Relaxed structures from a DFT study of Ag on Rh's site at the 1/2⟨110⟩ 60° dislocation in Rh (Fm-3m)

They can include metastable forms and reference structures, such as a clean host or a free molecule. Learned potentials proposed many of the starting structures, and made any amorphous part.

The defect in the dipole's cell (AgRh629), relaxed in PBEsol with the first 426 atoms held:
630
Lattice="40.6923 0 -0.6684 1.2043 26.2167 0.6924 0 0 8.0214" pbc="T T T"
Rh 39.639 9.877 -0.299
Rh 22.783 5.244 -0.15
Rh 38.204 7.618 -0.202
Rh 35.098 9.699 -0.171
Rh 36.579 11.949 -0.233
Rh 33.828 0.95 -0.06
Rh 30.61 3.037 -0.112
Rh 35.337 3.162 -0.056
Rh 27.461 5.187 -0.125
Rh 32.133 5.243 -0.098
Rh 36.815 5.379 -0.078
Rh 24.398 7.395 -0.107
Rh 29.011 7.377 -0.102
Rh 19.806 7.525 -0.113
Rh 33.62 7.463 -0.122
Rh 25.966 9.565 -0.075
Rh 30.534 9.587 -0.102
Rh 21.406 9.667 -0.066
Rh 32.038 11.811 -0.119
Rh 38.6 1.124 0.007
Rh 40.088 3.338 0.003
Rh 2.021 7.829 0.24
Rh 0.868 5.543 0.703
Rh 36.815 22.917 0.705
Rh 38.303 25.131 0.701
Rh 2.701 1.299 0.774
Rh 40.088 20.876 0.786
Rh 41.566 23.092 0.764
Rh 7.524 1.367 0.937
Rh 4.237 3.482 0.891
Rh 40.325 14.306 0.942
Rh 38.699 18.637 0.91
Rh 12.33 1.321 1.006
Rh 9.119 3.534 1.036
Rh 40.47 7.722 1.049
Rh 38.845 12.043 1.031
Rh 37.264 16.377 1.008
Rh 13.991 3.427 1.091
Rh 5.761 5.64 1.101
Rh 37.373 9.78 1.11
Rh 35.793 14.118 1.095
Rh 25.124 5.201 1.198
Rh 29.797 5.202 1.227
Rh 20.435 5.313 1.179
Rh 34.471 5.305 1.249
Rh 15.682 5.508 1.171
Rh 10.679 5.668 1.161
Rh 22.096 7.448 1.227
Rh 26.704 7.371 1.234
Rh 31.317 7.41 1.23
Rh 35.918 7.533 1.186
Rh 17.535 7.624 1.223
Rh 13.092 7.872 1.235
Rh 32.817 9.634 1.207
Rh 34.31 11.87 1.167
Rh 36.211 1.033 1.312
Rh 32.972 3.09 1.255
Rh 37.709 3.246 1.306
Rh 39.172 5.462 1.281
Rh 8.712 7.89 1.279
Rh 23.683 9.601 1.267
Rh 28.251 9.561 1.252
Rh 19.139 9.757 1.275
Rh 14.644 9.988 1.295
Rh 10.167 10.113 1.344
Rh 16.198 12.118 1.341
Rh 4.257 7.856 1.431
Rh 5.706 10.07 1.444
Rh 7.198 12.293 1.428
Rh 11.697 12.292 1.371
Rh 13.247 14.443 1.402
Rh 8.709 14.504 1.432
Rh 14.805 16.59 1.442
Rh 2.382 25.305 1.436
Rh 2.685 12.212 1.54
Rh 4.172 14.444 1.496
Rh 1.112 16.556 1.548
Rh 5.676 16.668 1.478
Rh 10.244 16.691 1.451
Rh 2.59 18.792 1.498
Rh 7.199 18.879 1.478
Rh 11.812 18.861 1.483
Rh 4.077 21.012 1.474
Rh 13.427 21.012 1.526
Rh 8.749 21.069 1.501
Rh 5.6 23.218 1.488
Rh 7.151 25.407 1.544
Rh 1.209 9.975 1.613
Rh 15.054 23.141 1.586
Rh 10.326 23.24 1.551
Rh 11.919 25.398 1.622
Rh 35.906 25.035 1.999
Rh 0.304 1.219 2.051
Rh 1.797 3.434 2.077
Rh 37.731 20.793 2.1
Rh 39.194 23.009 2.075
Rh 40.692 25.222 2.07
Rh 5.11 1.342 2.204
Rh 40.986 18.722 2.196
Rh 9.931 1.367 2.315
Rh 6.673 3.512 2.323
Rh 3.327 5.594 2.303
Rh 41.111 12.137 2.288
Rh 39.531 16.474 2.272
Rh 36.434 18.532 2.334
Rh 14.732 1.227 2.363
Rh 16.392 3.313 2.441
Rh 11.568 3.517 2.406
Rh 39.639 9.877 2.374
Rh 36.579 11.949 2.441
Rh 38.059 14.212 2.351
Rh 22.783 5.244 2.524
Rh 27.461 5.187 2.549
Rh 18.073 5.403 2.511
Rh 13.223 5.612 2.504
Rh 8.193 5.663 2.482
Rh 38.204 7.618 2.472
Rh 35.098 9.699 2.502
Rh 33.828 0.95 2.613
Rh 30.61 3.037 2.562
Rh 35.337 3.162 2.617
Rh 32.133 5.243 2.576
Rh 36.815 5.379 2.596
Rh 24.398 7.395 2.567
Rh 29.011 7.377 2.572
Rh 19.806 7.525 2.561
Rh 33.62 7.463 2.552
Rh 15.296 7.746 2.563
Rh 10.905 7.923 2.589
Rh 25.966 9.565 2.599
Rh 30.534 9.587 2.572
Rh 21.406 9.667 2.608
Rh 16.886 9.868 2.619
Rh 32.038 11.811 2.554
Rh 38.6 1.124 2.681
Rh 40.088 3.338 2.677
Rh 6.492 7.859 2.666
Rh 7.936 10.096 2.723
Rh 12.404 10.082 2.652
Rh 18.446 12.002 2.666
Rh 13.949 12.223 2.691
Rh 9.446 12.31 2.731
Rh 15.511 14.36 2.73
Rh 4.946 12.263 2.812
Rh 6.442 14.485 2.795
Rh 10.978 14.492 2.751
Rh 3.393 16.621 2.843
Rh 7.96 16.694 2.798
Rh 12.528 16.655 2.783
Rh 4.893 18.845 2.82
Rh 14.114 18.809 2.823
Rh 9.506 18.885 2.816
Rh 1.739 20.95 2.801
Rh 6.413 21.054 2.822
Rh 3.238 23.165 2.794
Rh 4.764 25.371 2.82
Rh 2.021 7.829 2.913
Rh 3.464 10.04 2.855
Rh 1.901 14.385 2.884
Rh 11.086 21.055 2.852
Rh 7.963 23.243 2.859
Rh 12.687 23.206 2.908
Rh 9.538 25.418 2.928
Rh 14.3 25.339 2.979
Rh 2.701 1.299 3.447
Rh 0.868 5.543 3.376
Rh 36.815 22.917 3.379
Rh 41.566 23.092 3.438
Rh 38.303 25.131 3.375
Rh 40.088 20.876 3.459
Rh 7.524 1.367 3.611
Rh 4.237 3.482 3.565
Rh 40.325 14.306 3.616
Rh 38.699 18.637 3.584
Rh 12.33 1.321 3.679
Rh 9.119 3.534 3.71
Rh 40.47 7.722 3.722
Rh 38.845 12.043 3.705
Rh 37.264 16.377 3.682
Rh 13.991 3.427 3.765
Rh 15.682 5.508 3.845
Rh 5.761 5.64 3.775
Rh 10.679 5.668 3.835
Rh 37.373 9.78 3.784
Rh 34.31 11.87 3.84
Rh 35.793 14.118 3.769
Rh 32.972 3.09 3.929
Rh 25.124 5.201 3.871
Rh 29.797 5.202 3.901
Rh 20.435 5.313 3.852
Rh 34.471 5.305 3.923
Rh 22.096 7.448 3.901
Rh 26.704 7.371 3.908
Rh 31.317 7.41 3.904
Rh 35.918 7.533 3.86
Rh 17.535 7.624 3.897
Rh 13.092 7.872 3.909
Rh 23.683 9.601 3.941
Rh 28.251 9.561 3.926
Rh 32.817 9.634 3.881
Rh 19.139 9.757 3.949
Rh 36.211 1.033 3.985
Rh 37.709 3.246 3.98
Rh 39.172 5.462 3.955
Rh 8.712 7.89 3.953
Rh 14.644 9.988 3.969
Rh 10.167 10.113 4.018
Rh 16.198 12.118 4.015
Rh 11.697 12.292 4.044
Rh 4.257 7.856 4.105
Rh 5.706 10.07 4.117
Rh 7.198 12.293 4.102
Rh 13.247 14.443 4.076
Rh 8.709 14.504 4.106
Rh 14.805 16.59 4.116
Rh 10.244 16.691 4.125
Rh 4.077 21.012 4.148
Rh 2.382 25.305 4.11
Rh 2.685 12.212 4.213
Rh 4.172 14.444 4.17
Rh 1.112 16.556 4.222
Rh 5.676 16.668 4.152
Rh 2.59 18.792 4.172
Rh 7.199 18.879 4.152
Rh 11.812 18.861 4.156
Rh 13.427 21.012 4.2
Rh 8.749 21.069 4.175
Rh 5.6 23.218 4.161
Rh 10.326 23.24 4.225
Rh 7.151 25.407 4.217
Rh 1.209 9.975 4.286
Rh 15.054 23.141 4.26
Rh 11.919 25.398 4.295
Rh 0.304 1.219 4.725
Rh 39.194 23.009 4.749
Rh 35.906 25.035 4.672
Rh 40.692 25.222 4.744
Rh 1.797 3.434 4.751
Rh 37.731 20.793 4.774
Rh 5.11 1.342 4.877
Rh 39.531 16.474 4.946
Rh 40.986 18.722 4.87
Rh 14.732 1.227 5.036
Rh 9.931 1.367 4.989
Rh 6.672 3.512 4.996
Rh 3.327 5.594 4.977
Rh 39.639 9.877 5.048
Rh 41.111 12.137 4.962
Rh 38.059 14.212 5.025
Rh 36.434 18.532 5.008
Rh 16.392 3.313 5.115
Rh 11.568 3.517 5.079
Rh 38.204 7.618 5.146
Rh 36.579 11.949 5.114
Rh 30.61 3.037 5.236
Rh 22.783 5.244 5.198
Rh 27.461 5.187 5.223
Rh 32.133 5.243 5.25
Rh 18.073 5.403 5.184
Rh 13.223 5.612 5.177
Rh 8.193 5.663 5.156
Rh 24.398 7.395 5.241
Rh 29.011 7.377 5.246
Rh 19.806 7.525 5.234
Rh 33.62 7.463 5.226
Rh 15.296 7.746 5.237
Rh 30.534 9.587 5.246
Rh 35.098 9.699 5.176
Rh 32.038 11.811 5.228
Rh 33.828 0.95 5.287
Rh 35.337 3.162 5.291
Rh 40.088 3.338 5.35
Rh 36.815 5.379 5.27
Rh 6.492 7.859 5.34
Rh 10.905 7.923 5.263
Rh 25.966 9.565 5.272
Rh 21.406 9.667 5.282
Rh 16.886 9.868 5.293
Rh 12.404 10.082 5.325
Rh 18.446 12.002 5.34
Rh 38.6 1.124 5.354
Rh 7.936 10.096 5.397
Rh 13.949 12.223 5.365
Rh 9.446 12.31 5.404
Rh 15.511 14.36 5.403
Rh 10.978 14.492 5.425
Rh 3.464 10.04 5.529
Rh 4.946 12.263 5.486
Rh 6.442 14.485 5.469
Rh 3.393 16.621 5.517
Rh 7.96 16.694 5.472
Rh 12.528 16.655 5.456
Rh 4.893 18.845 5.494
Rh 14.114 18.809 5.497
Rh 9.506 18.885 5.49
Rh 1.739 20.95 5.475
Rh 6.413 21.054 5.496
Rh 11.086 21.055 5.526
Rh 3.238 23.165 5.468
Rh 7.963 23.243 5.533
Rh 4.764 25.371 5.494
Rh 2.021 7.829 5.587
Rh 1.901 14.385 5.557
Rh 12.687 23.206 5.582
Rh 9.538 25.418 5.602
Rh 14.3 25.339 5.653
Rh 0.868 5.543 6.05
Rh 38.303 25.131 6.049
Rh 2.701 1.299 6.121
Rh 40.088 20.876 6.133
Rh 36.815 22.917 6.052
Rh 41.566 23.092 6.112
Rh 4.237 3.482 6.239
Rh 7.524 1.367 6.284
Rh 40.325 14.306 6.29
Rh 38.699 18.637 6.258
Rh 12.33 1.321 6.353
Rh 13.991 3.427 6.438
Rh 9.119 3.534 6.383
Rh 5.761 5.64 6.449
Rh 40.47 7.722 6.396
Rh 38.845 12.043 6.378
Rh 35.793 14.118 6.442
Rh 37.264 16.377 6.356
Rh 25.124 5.201 6.545
Rh 20.435 5.313 6.526
Rh 15.682 5.508 6.518
Rh 10.679 5.668 6.509
Rh 35.918 7.533 6.533
Rh 37.373 9.78 6.457
Rh 34.31 11.87 6.514
Rh 32.972 3.09 6.603
Rh 29.797 5.202 6.575
Rh 34.471 5.305 6.596
Rh 39.172 5.462 6.629
Rh 22.096 7.448 6.574
Rh 26.704 7.371 6.581
Rh 31.317 7.41 6.577
Rh 17.535 7.624 6.571
Rh 8.712 7.89 6.627
Rh 13.092 7.872 6.583
Rh 23.683 9.601 6.614
Rh 28.251 9.561 6.599
Rh 32.817 9.634 6.554
Rh 19.139 9.757 6.622
Rh 14.644 9.988 6.643
Rh 36.211 1.033 6.659
Rh 37.709 3.246 6.654
Rh 10.167 10.113 6.691
Rh 16.198 12.118 6.689
Rh 11.697 12.292 6.718
Rh 4.257 7.856 6.778
Rh 5.706 10.071 6.791
Rh 7.198 12.293 6.775
Rh 4.172 14.444 6.843
Rh 13.247 14.443 6.75
Rh 8.709 14.504 6.78
Rh 14.805 16.59 6.79
Rh 5.676 16.668 6.826
Rh 10.244 16.691 6.799
Rh 2.59 18.792 6.846
Rh 7.199 18.879 6.826
Rh 11.812 18.861 6.83
Rh 4.077 21.012 6.821
Rh 8.749 21.069 6.848
Rh 5.6 23.218 6.835
Rh 2.382 25.305 6.784
Rh 2.685 12.212 6.887
Rh 1.112 16.556 6.895
Rh 13.427 21.012 6.874
Rh 15.054 23.141 6.934
Rh 10.326 23.24 6.898
Rh 7.151 25.407 6.891
Rh 1.209 9.975 6.96
Rh 11.919 25.398 6.969
Rh 35.906 25.035 7.346
Rh 0.304 1.219 7.398
Rh 1.797 3.434 7.424
Rh 37.731 20.793 7.447
Rh 39.194 23.009 7.422
Rh 40.692 25.222 7.417
Rh 40.986 18.722 7.544
Rh 5.11 1.342 7.551
Rh 41.111 12.137 7.635
Rh 39.531 16.474 7.62
Rh 14.732 1.227 7.71
Rh 9.931 1.367 7.662
Rh 6.672 3.512 7.67
Rh 3.327 5.594 7.651
Rh 38.059 14.212 7.698
Rh 36.434 18.532 7.681
Rh 16.392 3.313 7.788
Rh 11.568 3.517 7.753
Rh 8.193 5.663 7.829
Rh 18.073 5.403 7.858
Rh 13.223 5.612 7.851
Rh 15.296 7.746 7.911
Rh 10.905 7.924 7.936
Rh 6.492 7.859 8.014
Rh 16.886 9.868 7.967
Rh 12.404 10.082 7.999
Rh 18.446 12.002 8.014
Rh 13.949 12.223 8.038
Rh 7.936 10.096 8.07
Rh 9.446 12.31 8.078
Rh 15.511 14.36 8.078
Rh 6.442 14.485 8.143
Rh 10.978 14.492 8.1
Rh 7.96 16.694 8.146
Rh 12.528 16.655 8.131
Rh 1.739 20.95 8.149
Rh 3.238 23.165 8.142
Rh 3.464 10.04 8.202
Rh 4.946 12.263 8.16
Rh 1.901 14.385 8.232
Rh 3.393 16.621 8.191
Rh 4.893 18.845 8.168
Rh 14.114 18.809 8.171
Rh 9.506 18.885 8.164
Rh 6.413 21.054 8.171
Rh 11.086 21.055 8.2
Rh 7.963 23.243 8.207
Rh 4.764 25.371 8.168
Rh 12.687 23.206 8.256
Rh 14.3 25.339 8.327
Rh 9.538 25.418 8.276
Rh 19.519 1.013 -0.281
Rh 29.054 0.844 -0.164
Rh 24.287 0.855 -0.24
Rh 25.884 3.014 -0.172
Rh 21.156 3.116 -0.209
Rh 33.528 14.04 -0.164
Rh 27.503 11.746 -0.057
Rh 29.016 13.956 -0.053
Rh 22.963 11.812 -0.027
Rh 24.515 13.957 0.004
Rh 26.051 16.131 0.032
Rh 23.147 18.397 0.137
Rh 27.512 18.364 0.095
Ag 25.474 20.582 0.208
Rh 30.466 20.611 0.285
Rh 22.213 22.836 0.284
Rh 27.142 22.746 0.358
Rh 23.871 24.939 0.374
Rh 28.698 24.893 0.45
Rh 31.981 22.773 0.497
Rh 33.512 24.958 0.606
Rh 35.345 20.712 0.676
Rh 17.127 1.121 1.041
Rh 26.669 0.835 1.128
Rh 21.906 0.921 1.074
Rh 23.523 3.049 1.145
Rh 18.779 3.208 1.115
Rh 34.192 18.426 1.134
Rh 31.446 0.886 1.231
Rh 28.247 3.011 1.193
Rh 31.268 13.989 1.237
Rh 32.75 16.211 1.192
Rh 25.234 11.759 1.297
Rh 29.77 11.768 1.254
Rh 20.7 11.896 1.319
Rh 26.768 13.933 1.317
Rh 28.28 16.151 1.326
Rh 22.262 14.032 1.358
Rh 17.766 14.256 1.383
Rh 23.807 16.161 1.397
Rh 19.329 16.393 1.429
Rh 29.728 18.388 1.38
Rh 25.326 18.271 1.468
Rh 20.927 18.521 1.484
Rh 16.406 18.731 1.489
Rh 18.12 20.855 1.54
Rh 22.878 20.64 1.554
Rh 28.064 20.589 1.585
Rh 19.804 22.952 1.608
Rh 29.55 22.747 1.744
Rh 24.604 22.763 1.67
Rh 26.274 24.882 1.742
Rh 21.468 25.036 1.69
Rh 16.683 25.25 1.659
Rh 32.897 20.661 1.763
Rh 31.107 24.916 1.856
Rh 34.416 22.823 1.977
Rh 24.289 0.857 2.434
Rh 19.518 1.015 2.392
Rh 35.004 16.279 2.436
Rh 29.058 0.847 2.512
Rh 25.884 3.014 2.502
Rh 21.155 3.118 2.465
Rh 33.528 14.041 2.51
Rh 27.504 11.746 2.617
Rh 22.963 11.812 2.647
Rh 29.016 13.957 2.622
Rh 30.509 16.18 2.605
Rh 31.959 18.393 2.612
Rh 24.515 13.955 2.678
Rh 20.014 14.142 2.708
Rh 26.052 16.117 2.707
Rh 21.571 16.273 2.753
Rh 17.074 16.499 2.775
Rh 23.136 18.389 2.809
Rh 27.509 18.366 2.768
Rh 18.68 18.634 2.825
Rh 25.517 20.582 2.915
Rh 20.493 20.755 2.884
Rh 15.767 20.942 2.872
Rh 17.421 23.053 2.936
Rh 30.466 20.615 2.959
Rh 27.081 22.708 3.016
Rh 22.199 22.835 2.962
Rh 19.072 25.146 3.009
Rh 23.87 24.939 3.051
Rh 28.684 24.883 3.124
Rh 31.98 22.777 3.17
Rh 33.51 24.957 3.28
Rh 35.345 20.712 3.351
Rh 21.91 0.914 3.747
Rh 17.127 1.121 3.715
Rh 26.671 0.833 3.802
Rh 23.521 3.05 3.818
Rh 18.779 3.208 3.789
Rh 34.192 18.426 3.808
Rh 31.446 0.885 3.905
Rh 28.246 3.011 3.867
Rh 29.77 11.768 3.928
Rh 31.268 13.989 3.91
Rh 32.75 16.211 3.866
Rh 25.234 11.76 3.971
Rh 20.7 11.897 3.993
Rh 26.767 13.941 3.992
Rh 22.262 14.034 4.032
Rh 28.282 16.155 3.999
Rh 17.766 14.256 4.057
Rh 23.81 16.167 4.07
Rh 19.33 16.392 4.103
Rh 25.322 18.306 4.123
Rh 29.727 18.391 4.053
Rh 20.926 18.518 4.157
Rh 16.408 18.732 4.162
Rh 22.963 20.648 4.217
Rh 28.022 20.589 4.248
Rh 18.129 20.855 4.213
Rh 24.632 22.732 4.326
Rh 19.803 22.954 4.282
Rh 16.683 25.25 4.333
Rh 32.883 20.661 4.433
Rh 29.541 22.739 4.415
Rh 26.279 24.883 4.418
Rh 21.463 25.041 4.361
Rh 31.099 24.912 4.529
Rh 34.416 22.821 4.649
Rh 24.29 0.858 5.108
Rh 19.518 1.015 5.067
Rh 21.155 3.117 5.138
Rh 35.004 16.279 5.11
Rh 29.056 0.846 5.184
Rh 25.884 3.014 5.175
Rh 33.528 14.04 5.183
Rh 27.504 11.746 5.29
Rh 22.963 11.812 5.32
Rh 29.016 13.957 5.294
Rh 30.509 16.178 5.278
Rh 31.96 18.39 5.286
Rh 24.514 13.956 5.352
Rh 20.014 14.141 5.382
Rh 26.052 16.121 5.377
Rh 21.571 16.273 5.427
Rh 17.074 16.5 5.448
Rh 27.508 18.365 5.444
Rh 23.135 18.389 5.486
Rh 18.68 18.634 5.499
Rh 25.514 20.56 5.525
Rh 20.492 20.756 5.547
Rh 15.768 20.942 5.544
Rh 30.469 20.612 5.634
Rh 22.202 22.839 5.628
Rh 17.421 23.053 5.609
Rh 27.071 22.7 5.71
Rh 23.868 24.943 5.718
Rh 19.072 25.146 5.684
Rh 31.983 22.775 5.846
Rh 28.681 24.881 5.796
Rh 35.347 20.712 6.024
Rh 33.512 24.958 5.953
Rh 21.905 0.923 6.421
Rh 17.127 1.12 6.389
Rh 26.668 0.835 6.474
Rh 23.523 3.049 6.492
Rh 28.247 3.011 6.54
Rh 18.779 3.209 6.463
Rh 32.75 16.211 6.54
Rh 34.192 18.426 6.481
Rh 31.446 0.886 6.579
Rh 25.233 11.759 6.645
Rh 29.77 11.768 6.601
Rh 31.268 13.989 6.584
Rh 20.699 11.896 6.667
Rh 26.768 13.933 6.666
Rh 22.262 14.032 6.706
Rh 17.766 14.255 6.731
Rh 23.807 16.162 6.743
Rh 28.279 16.151 6.673
Rh 29.729 18.384 6.724
Rh 19.329 16.393 6.777
Rh 25.322 18.275 6.781
Rh 20.928 18.521 6.833
Rh 16.406 18.731 6.836
Rh 22.868 20.637 6.881
Rh 28.066 20.581 6.91
Rh 18.12 20.855 6.886
Rh 24.598 22.772 6.978
Rh 19.804 22.952 6.956
Rh 21.467 25.037 7.035
Rh 16.683 25.25 7.006
Rh 32.898 20.66 7.109
Rh 29.55 22.742 7.087
Rh 26.271 24.879 7.092
Rh 31.107 24.914 7.201
Rh 34.417 22.823 7.324
Rh 35.004 16.279 7.784
Rh 30.509 16.178 7.952
Rh 31.959 18.393 7.96
Rh 20.015 14.142 8.056
Rh 21.572 16.274 8.101
Rh 17.074 16.5 8.122
Rh 18.68 18.635 8.173
Rh 20.489 20.757 8.227
Rh 15.77 20.942 8.219
Rh 17.424 23.054 8.283
Rh 19.072 25.146 8.357
